Relaxed structures: I41/amd TiO2(101) on Pna21 CdP2(100)

3 cells of TiO2(101) on 2 of CdP2(100), with [1-3-1] along [01-1]; the film is strained by +1.0% and −4.9% in the plane and +2.4% along its normal. The learned potential PET-MAD placed the film on the substrate, for up to three pairs of terminations. DFT then relaxed up to 6 Å on each side of the interface, with the rest of the substrate held and the rest of the film rigid, and the same atoms of each slab alone.

The interface (16 Cd, 72 O, 32 P and 36 Ti atoms), relaxed in r2SCAN+rVV10:
156
Lattice="5.1701 5.4024 0 -5.1701 5.4024 0 0 0 53.76" pbc="T T F"
P -0.648 2.498 7.005
P -0.648 7.901 7.005
Cd -2.375 6.047 7.29
Cd 2.795 6.047 7.29
P -1.759 3.843 8.297
P 3.411 3.843 8.297
P 0.71 1.497 8.449
P 0.71 6.899 8.449
P 1.788 3.017 9.555
P 1.788 8.42 9.555
Cd 0.014 4.845 9.896
Cd 0.014 10.248 9.896
Cd -2.582 7.562 11.789
Cd 2.588 7.562 11.789
P -0.795 5.72 12.124
P 4.375 5.72 12.124
P -1.813 4.176 13.248
P 3.357 4.176 13.248
P 0.772 1.226 13.372
P 0.772 6.628 13.372
P -3.38 5.085 14.496
P 1.79 5.085 14.496
Cd 0.003 3.242 14.831
Cd 0.003 8.645 14.831
Cd -2.582 5.944 16.749
Cd 2.588 5.944 16.749
P -0.795 2.384 17.084
P -0.795 7.786 17.084
P -1.813 3.927 18.207
P 3.357 3.927 18.207
P 0.772 1.475 18.332
P 0.772 6.878 18.332
P 1.79 3.019 19.455
P 1.79 8.421 19.455
Cd 0.003 4.861 19.79
Cd 0.003 10.264 19.79
Cd 2.67 7.48 21.628
Cd -2.607 7.578 21.75
P -0.802 5.729 21.998
P 4.475 5.699 22.103
P -1.808 4.122 23.049
P 3.304 4.242 23.203
P 0.805 6.653 23.201
P 0.884 1.144 23.431
Cd 0.123 3.329 24.523
P -3.209 4.971 24.497
P 1.844 5.272 24.497
Cd 0.043 8.65 24.556
O -0.711 4.149 26.504
O 4.466 6.082 26.486
O -0.762 7.906 26.542
O 2.155 7.875 26.964
Ti 2.766 6.068 27.117
O 2.196 4.233 27.16
Ti -2.427 4.299 27.178
O -2.975 6.112 27.187
Ti -2.405 7.872 27.393
O 0.843 6.069 28.016
O 0.859 9.665 28.033
Ti 0.302 0.664 28.058
O 0.819 2.466 28.106
Ti 0.325 4.267 28.088
Ti 0.378 7.862 28.077
O -1.513 4.3 28.814
O 3.651 6.068 28.802
O -1.458 7.854 28.902
O 0.648 4.279 30.077
O -4.521 6.049 30.078
O 0.668 7.869 30.077
Ti -1.131 4.265 30.788
Ti 4.045 6.064 30.768
Ti -1.121 7.866 30.841
O -1.618 2.464 30.856
O 3.552 4.264 30.873
O -1.613 6.065 30.892
O 2.156 2.466 31.612
O -3.011 4.264 31.622
O 2.156 6.067 31.62
Ti 1.666 4.265 31.71
Ti -3.504 6.066 31.71
Ti 1.666 7.866 31.71
O -0.119 0.652 32.429
O -0.119 4.253 32.429
O -0.119 7.855 32.429
O 2.053 4.28 33.664
O -3.117 6.08 33.664
O 2.053 7.881 33.664
Ti 0.269 0.667 34.378
Ti 0.269 4.269 34.378
Ti 0.269 7.871 34.378
O -0.202 2.466 34.497
O -0.202 6.068 34.497
O -0.202 9.669 34.497
O -1.622 4.267 35.198
O 3.548 6.068 35.198
O -1.622 7.868 35.198
Ti -2.092 2.464 35.311
Ti 3.079 4.265 35.311
Ti -2.092 6.066 35.311
O 1.293 4.253 36.03
O -3.877 6.054 36.03
O 1.293 7.855 36.03
O -1.704 2.479 37.265
O 3.466 4.28 37.265
O -1.704 6.08 37.265
Ti 1.681 4.269 37.979
Ti -3.489 6.07 37.979
Ti 1.681 7.871 37.979
O 1.21 2.466 38.098
O -3.96 4.267 38.098
O 1.21 6.068 38.098
O -0.209 0.665 38.799
O -0.209 4.267 38.799
O -0.209 7.868 38.799
Ti -0.679 2.464 38.913
Ti -0.679 6.066 38.913
Ti -0.679 9.667 38.913
O 2.706 4.253 39.631
O -2.464 6.054 39.631
O 2.706 7.855 39.631
O -0.292 2.479 40.866
O -0.292 6.08 40.866
O -0.292 9.682 40.866
Ti -2.076 2.468 41.58
Ti 3.094 4.269 41.58
Ti -2.076 6.07 41.58
O -2.547 4.267 41.699
O 2.623 6.068 41.699
O -2.547 7.869 41.699
O 1.2 4.269 42.393
O -3.97 6.069 42.393
O 1.2 7.87 42.393
Ti 0.705 2.467 42.474
Ti 0.705 6.068 42.474
Ti 0.705 9.67 42.474
O -1.041 2.465 43.221
O -1.041 6.066 43.221
O -1.041 9.668 43.221
O 1.137 2.465 44.431
O -4.033 4.266 44.431
O 1.137 6.066 44.431
O -1.22 4.266 45.22
O 3.95 6.067 45.22
O -1.22 7.867 45.22
Ti -0.697 2.465 45.29
Ti -0.697 6.067 45.29
Ti -0.697 9.668 45.29
Ti 2.046 2.466 45.978
Ti -3.124 4.266 45.978
Ti 2.046 6.067 45.978
O 2.631 4.267 46.302
O -2.539 6.068 46.302
O 2.631 7.869 46.302
O 0.397 2.467 46.763
O 0.397 6.069 46.763
O 0.397 9.67 46.763

The strained slab of I41/amd TiO2(101) alone (72 O and 36 Ti atoms), relaxed in r2SCAN+rVV10:
108
Lattice="5.1701 5.4024 0 -5.1701 5.4024 0 0 0 33.6" pbc="T T F"
O -0.753 4.249 6.677
O 4.417 6.05 6.677
O -0.753 7.851 6.677
O 2.185 4.248 7.16
O -2.985 6.049 7.16
O 2.185 7.85 7.159
Ti -2.391 4.247 7.458
Ti 2.779 6.048 7.458
Ti -2.391 7.849 7.458
Ti 0.345 0.647 8.157
O 0.854 2.447 8.219
Ti 0.345 4.248 8.157
O 0.854 6.049 8.219
Ti 0.344 7.85 8.156
O 0.854 9.651 8.219
O -1.491 4.245 9.01
O 3.679 6.047 9.01
O -1.491 7.847 9.01
O 0.689 4.25 10.228
O -4.481 6.05 10.228
O 0.689 7.851 10.228
O -1.568 2.445 11.032
Ti -1.061 4.245 10.973
O 3.602 4.245 11.031
O -1.568 6.046 11.031
Ti 4.109 6.046 10.973
Ti -1.06 7.847 10.973
O 2.202 2.446 11.783
O -2.968 4.247 11.783
O 2.202 6.048 11.783
Ti 1.717 4.246 11.864
Ti -3.454 6.046 11.864
Ti 1.716 7.847 11.864
O -0.069 0.633 12.583
O -0.069 4.234 12.583
O -0.069 7.836 12.583
O 2.104 4.261 13.818
O -3.066 6.061 13.818
O 2.104 7.862 13.818
Ti 0.319 0.648 14.532
Ti 0.319 4.25 14.532
Ti 0.319 7.852 14.532
O -0.152 2.447 14.651
O -0.152 6.049 14.651
O -0.152 9.65 14.651
O -1.571 4.248 15.352
O 3.599 6.048 15.352
O -1.571 7.849 15.352
Ti -2.041 2.445 15.465
Ti 3.129 4.246 15.465
Ti -2.041 6.046 15.465
O 1.344 4.234 16.184
O -3.826 6.035 16.184
O 1.344 7.836 16.184
O -1.654 2.46 17.419
O 3.516 4.261 17.419
O -1.654 6.061 17.419
Ti 1.732 4.25 18.133
Ti -3.438 6.051 18.133
Ti 1.732 7.852 18.133
O 1.261 2.447 18.252
O -3.909 4.248 18.252
O 1.261 6.049 18.252
O -0.159 0.646 18.953
O -0.159 4.248 18.953
O -0.159 7.849 18.953
Ti -0.629 2.445 19.067
Ti -0.629 6.046 19.067
Ti -0.628 9.648 19.067
O 2.756 4.234 19.785
O -2.414 6.035 19.785
O 2.756 7.836 19.785
O -0.241 2.46 21.02
O -0.241 6.061 21.02
O -0.241 9.663 21.02
Ti -2.026 2.449 21.734
Ti 3.144 4.25 21.734
Ti -2.026 6.051 21.734
O -2.497 4.248 21.853
O 2.673 6.049 21.853
O -2.497 7.849 21.853
O 1.25 4.25 22.547
O -3.92 6.05 22.547
O 1.25 7.851 22.547
Ti 0.756 2.448 22.629
Ti 0.756 6.049 22.629
Ti 0.756 9.651 22.629
O -0.99 2.446 23.375
O -0.99 6.047 23.375
O -0.99 9.649 23.375
O 1.187 2.446 24.585
O -3.983 4.247 24.585
O 1.187 6.047 24.585
Ti -0.647 2.446 25.444
O -1.17 4.247 25.374
Ti -0.647 6.048 25.444
O 4 6.048 25.374
O -1.17 7.848 25.374
Ti -0.647 9.649 25.444
Ti 2.097 2.447 26.132
Ti -3.073 4.247 26.132
Ti 2.097 6.048 26.132
O 2.681 4.248 26.456
O -2.489 6.049 26.456
O 2.681 7.85 26.456
O 0.448 2.448 26.917
O 0.448 6.05 26.917
O 0.448 9.651 26.917
